Relaxed structures: Imma SiB3(010) on Pn-3m Cu2O(110)

1 cell of SiB3(010) on 2 of Cu2O(110), with [001] along [1-10]; the film is strained by +1.5% and −3.3% in the plane and +0.5% along its normal. The learned potential PET-MAD placed the film on the substrate, for up to three pairs of terminations. DFT then relaxed up to 6 Å on each side of the interface, with the rest of the substrate held and the rest of the film rigid, and the same atoms of each slab alone.

The interface (96 B, 64 Cu, 32 O and 32 Si atoms), relaxed in r2SCAN+rVV10:
224
Lattice="0 5.996 0 -8.4796 0 0 0 0 61.44" pbc="T T F"
Cu -6.662 3.002 6.602
Cu -2.422 3.002 6.602
O -6.235 0.005 7.285
O -1.995 0.005 7.285
O -8.43 3.002 7.255
O -4.191 3.002 7.255
Cu -5.117 1.411 7.413
Cu -0.877 1.411 7.413
Cu -5.115 4.595 7.418
Cu -0.875 4.595 7.418
Cu -7.337 0.005 8.732
Cu -3.097 0.005 8.732
Cu -7.556 2.997 8.918
Cu -3.316 2.997 8.918
O -8.429 0.005 10.231
O -4.189 0.005 10.231
Cu -5.24 1.518 10.274
Cu -1 1.518 10.274
O -6.327 3.004 10.298
O -2.087 3.004 10.298
Cu -5.236 4.486 10.269
Cu -0.996 4.486 10.269
Cu -7.42 0 11.753
Cu -3.18 0 11.753
Cu -7.42 2.998 11.753
Cu -3.18 2.998 11.753
O -6.36 0 13.252
O -2.12 0 13.252
Cu -5.3 1.499 13.252
Cu -1.06 1.499 13.252
O -4.24 2.998 13.252
O 0 2.998 13.252
Cu -5.3 4.497 13.252
Cu -1.06 4.497 13.252
Cu -7.42 0 14.751
Cu -3.18 0 14.751
Cu -7.42 2.998 14.751
Cu -3.18 2.998 14.751
O -4.24 0 16.25
O 0 0 16.25
Cu -5.3 1.499 16.25
Cu -1.06 1.499 16.25
O -6.36 2.998 16.25
O -2.12 2.998 16.25
Cu -5.3 4.497 16.25
Cu -1.06 4.497 16.25
Cu -7.42 0 17.749
Cu -3.18 0 17.749
Cu -7.42 2.998 17.749
Cu -3.18 2.998 17.749
O -6.36 0 19.248
O -2.12 0 19.248
Cu -5.3 1.499 19.248
Cu -1.06 1.499 19.248
O -4.24 2.998 19.248
O 0 2.998 19.248
Cu -5.3 4.497 19.248
Cu -1.06 4.497 19.248
Cu -7.42 0 20.747
Cu -3.18 0 20.747
Cu -7.42 2.998 20.747
Cu -3.18 2.998 20.747
O -4.24 0 22.246
O 0 0 22.246
Cu -5.3 1.499 22.246
Cu -1.06 1.499 22.246
O -6.36 2.998 22.246
O -2.12 2.998 22.246
Cu -5.3 4.497 22.246
Cu -1.06 4.497 22.246
Cu -7.42 0 23.745
Cu -3.18 0 23.745
Cu -7.42 2.998 23.745
Cu -3.18 2.998 23.745
O -6.347 0.007 25.208
Cu -5.339 1.527 25.194
Cu -1.098 1.463 25.23
O -4.271 3.012 25.188
O -0.048 2.958 25.209
Cu -1.112 4.441 25.243
Cu -5.343 4.489 25.328
O -2.153 5.953 25.267
Cu -3.199 0.314 26.724
Cu -7.369 5.933 26.718
Cu -3.493 3.211 26.833
Cu -7.591 2.616 26.862
Cu -5.905 4.05 27.785
Cu -5.788 1.645 27.97
Cu -0.887 4.187 28.032
O -0.012 5.79 28.113
O -4.119 0.763 28.236
Cu -1.175 1.442 28.354
O -2.462 3.195 28.36
Cu -7.705 2.711 29.498
Cu -7.294 0.273 29.64
Si -3.217 0.407 29.605
Si -3.081 4.071 29.704
O -6.571 4.3 29.706
Si -0.934 0.939 30.621
Si -5.223 3.901 30.672
B -6.125 0.832 31.262
B -4.289 0.865 31.265
B -1.899 3.879 31.289
B -0.151 3.825 31.363
B -5.254 2.251 31.74
B -1.017 2.462 31.834
B -0.93 5.287 31.77
B -5.158 5.457 31.851
B -6.697 1.784 32.66
B -3.769 1.853 32.669
B -7.99 2.9 32.691
B -2.47 2.957 32.712
B -7.945 4.788 32.676
B -2.419 4.861 32.702
B -6.659 5.9 32.688
B -3.721 5.971 32.718
B -5.245 2.271 33.55
B -0.985 2.496 33.603
B -0.926 5.258 33.575
B -5.189 5.52 33.614
B -6.154 0.876 34.1
B -4.29 0.915 34.106
B -1.881 3.905 34.104
B -0.021 3.875 34.104
Si -0.956 0.86 34.667
Si -5.218 3.897 34.656
Si -7.16 1.245 35.837
Si -3.261 1.246 35.839
Si -7.483 3.536 35.839
Si -2.899 3.539 35.839
Si -0.964 0.872 37.014
Si -5.199 3.919 37.018
B -6.135 0.907 37.569
B -4.28 0.911 37.568
B -1.878 3.88 37.569
B -0.022 3.885 37.572
B -5.2 2.286 38.114
B -0.96 2.504 38.114
B -0.95 5.25 38.077
B -5.21 5.539 38.076
B -6.672 1.839 39.007
B -3.723 1.835 38.998
B -7.966 2.949 39.009
B -2.435 2.952 38.998
B -7.963 4.834 38.98
B -2.432 4.838 38.971
B -3.727 5.946 38.97
B -6.675 5.95 38.977
B -5.189 2.249 39.901
B -0.971 2.54 39.9
B -0.959 5.283 39.865
B -5.202 5.503 39.862
B -6.119 0.881 40.408
B -4.264 0.886 40.408
B -1.896 3.902 40.407
B -0.042 3.908 40.412
Si -0.955 0.922 40.96
Si -5.207 3.87 40.958
Si -7.139 0.541 42.141
Si -3.243 0.538 42.141
Si -7.501 4.244 42.141
Si -2.92 4.243 42.139
Si -0.96 0.921 43.32
Si -5.203 3.869 43.316
B -6.118 0.882 43.871
B -4.262 0.887 43.873
B -1.896 3.905 43.871
B -0.041 3.909 43.87
B -5.19 2.252 44.379
B -0.97 2.541 44.378
B -0.96 5.284 44.416
B -5.2 5.502 44.416
B -6.671 1.84 45.273
B -3.724 1.836 45.282
B -7.966 2.948 45.272
B -2.435 2.952 45.279
B -7.963 4.833 45.3
B -2.432 4.837 45.309
B -3.727 5.947 45.311
B -6.675 5.95 45.3
B -5.198 2.285 46.167
B -0.962 2.505 46.164
B -0.949 5.247 46.203
B -5.211 5.538 46.201
B -6.136 0.904 46.709
B -4.282 0.91 46.714
B -1.879 3.879 46.71
B -0.025 3.884 46.71
Si -0.968 0.873 47.259
Si -5.195 3.921 47.262
Si -7.16 1.245 48.44
Si -3.261 1.246 48.442
Si -7.483 3.536 48.443
Si -2.899 3.539 48.442
Si -0.966 0.873 49.601
Si -5.194 3.918 49.603
B -6.105 0.914 50.163
B -4.263 0.922 50.179
B -1.903 3.872 50.173
B -0.062 3.869 50.161
B -5.197 2.298 50.716
B -0.982 2.492 50.714
B -0.976 5.253 50.652
B -5.182 5.536 50.658
B -7.965 4.841 51.518
B -6.674 5.933 51.532
B -6.682 1.835 51.576
B -3.731 1.852 51.632
B -7.97 2.941 51.578
B -2.444 2.961 51.629
B -2.444 4.833 51.573
B -3.721 5.946 51.582
B -0.949 5.33 52.437
B -5.215 5.461 52.441
B -5.241 2.277 52.515
B -0.948 2.515 52.519
B -4.417 0.867 52.869
B -1.728 3.936 52.855
B -6.144 0.857 53.008
B -8.476 3.931 53.009
Si -0.825 0.914 53.598
Si -5.636 3.882 53.552
Si -7.379 0.343 54.568
Si -7.439 4.008 54.907

The strained slab of Imma SiB3(010) alone (96 B and 32 Si atoms), relaxed in r2SCAN+rVV10:
128
Lattice="0 5.996 0 -8.4796 0 0 0 0 40.32" pbc="T T F"
Si -3.31 0.8 7.318
Si -3.491 4.55 8.032
Si -5.662 3.867 8.583
Si -1.557 0.887 8.788
B -4.252 0.875 9.253
B -1.946 3.935 9.285
B -0.107 3.915 9.328
B -5.958 0.855 9.524
B -1.026 2.515 9.742
B -5.24 2.317 9.772
B -0.979 5.307 9.824
B -5.201 5.409 9.834
B -6.717 1.816 10.706
B -3.759 1.851 10.691
B -8.015 2.924 10.662
B -2.463 2.959 10.701
B -7.993 4.823 10.713
B -2.44 4.846 10.749
B -6.701 5.912 10.744
B -3.745 5.944 10.75
B -5.242 2.283 11.581
B -0.99 2.493 11.572
B -0.96 5.249 11.631
B -5.219 5.512 11.639
B -6.163 0.887 12.141
B -4.311 0.907 12.12
B -1.892 3.878 12.129
B -0.046 3.864 12.119
Si -0.975 0.872 12.678
Si -5.231 3.9 12.69
Si -7.192 1.239 13.857
Si -3.293 1.24 13.859
Si -7.515 3.53 13.859
Si -2.932 3.533 13.859
Si -0.996 0.866 15.034
Si -5.231 3.913 15.038
B -6.168 0.901 15.589
B -4.312 0.905 15.588
B -1.911 3.874 15.589
B -0.054 3.879 15.592
B -5.232 2.28 16.134
B -0.992 2.498 16.135
B -0.982 5.244 16.097
B -5.242 5.533 16.096
B -6.704 1.833 17.027
B -3.756 1.829 17.018
B -7.999 2.943 17.029
B -2.468 2.946 17.018
B -7.996 4.828 17.001
B -2.464 4.832 16.991
B -6.707 5.944 16.998
B -3.759 5.94 16.99
B -5.221 2.244 17.921
B -1.003 2.534 17.92
B -0.991 5.277 17.885
B -5.234 5.497 17.882
B -6.151 0.875 18.429
B -4.297 0.88 18.428
B -1.928 3.896 18.428
B -0.074 3.902 18.432
Si -0.987 0.916 18.981
Si -5.24 3.865 18.978
Si -7.171 0.535 20.161
Si -3.276 0.532 20.161
Si -7.533 4.238 20.161
Si -2.952 4.237 20.159
Si -0.992 0.915 21.34
Si -5.236 3.864 21.336
B -6.15 0.876 21.891
B -4.294 0.881 21.894
B -1.928 3.899 21.891
B -0.073 3.903 21.89
B -5.222 2.246 22.399
B -1.002 2.535 22.398
B -0.993 5.278 22.436
B -5.232 5.496 22.437
B -6.704 1.834 23.293
B -3.756 1.83 23.303
B -7.999 2.942 23.292
B -2.468 2.946 23.299
B -7.995 4.827 23.32
B -2.465 4.831 23.329
B -6.707 5.944 23.32
B -3.759 5.941 23.331
B -5.231 2.279 24.187
B -0.994 2.499 24.184
B -0.982 5.242 24.223
B -5.243 5.532 24.222
B -6.168 0.898 24.73
B -4.314 0.904 24.734
B -1.911 3.873 24.73
B -0.057 3.878 24.73
Si -1 0.867 25.28
Si -5.227 3.915 25.282
Si -7.192 1.239 26.461
Si -3.293 1.24 26.463
Si -7.515 3.53 26.463
Si -2.932 3.533 26.463
Si -0.998 0.867 27.621
Si -5.226 3.912 27.624
B -6.137 0.908 28.183
B -4.296 0.915 28.199
B -1.936 3.866 28.194
B -0.095 3.863 28.182
B -5.229 2.292 28.736
B -1.014 2.486 28.734
B -1.008 5.247 28.672
B -5.214 5.53 28.678
B -7.997 4.835 29.538
B -6.714 1.829 29.596
B -8.002 2.935 29.599
B -2.476 2.955 29.649
B -2.476 4.827 29.593
B -6.707 5.927 29.552
B -3.753 5.939 29.602
B -3.763 1.846 29.652
B -5.273 2.271 30.535
B -0.98 2.509 30.539
B -0.982 5.324 30.458
B -5.247 5.455 30.461
B -4.449 0.861 30.889
B -1.76 3.93 30.875
B -6.176 0.851 31.028
B -0.029 3.925 31.029
Si -0.858 0.908 31.619
Si -5.668 3.876 31.572
Si -7.412 0.337 32.589
Si -7.472 4.002 32.927
